Relaxed surfaces of N5Ti12C6Pt2 (R-3m)

Miller indices refer to the conventional cell with roughly a = 3.0 Å, c = 101.0 Å. A slab's termination, or an adsorbate's site, needn't be the most stable one. Unless it was free, the lattice is the bulk crystal's, which may come from another functional.

A (0001) slab (6 C, 5 N, 2 Pt and 12 Ti atoms), relaxed in r2SCAN:
25
Lattice="3.0132 0 0 -1.5066 2.6095 0 0 0 45.9468" pbc="T T F"
Pt 0 0 7.408
Ti 0 1.74 9.407
C 1.507 0.87 10.55
Ti 0 0 11.815
N 0 1.74 13.068
Ti 1.507 0.87 14.301
C 0 0 15.536
Ti 0 1.74 16.77
N 1.507 0.87 18.013
Ti 0 0 19.268
C 0 1.74 20.495
Ti 1.507 0.87 21.723
N 0 0 22.973
Ti 0 1.74 24.224
C 1.507 0.87 25.452
Ti 0 0 26.679
N 0 1.74 27.933
Ti 1.507 0.87 29.176
C 0 0 30.41
Ti 0 1.74 31.646
N 1.507 0.87 32.879
Ti 0 0 34.131
C 0 1.74 35.397
Ti 1.507 0.87 36.54
Pt 0 0 38.538
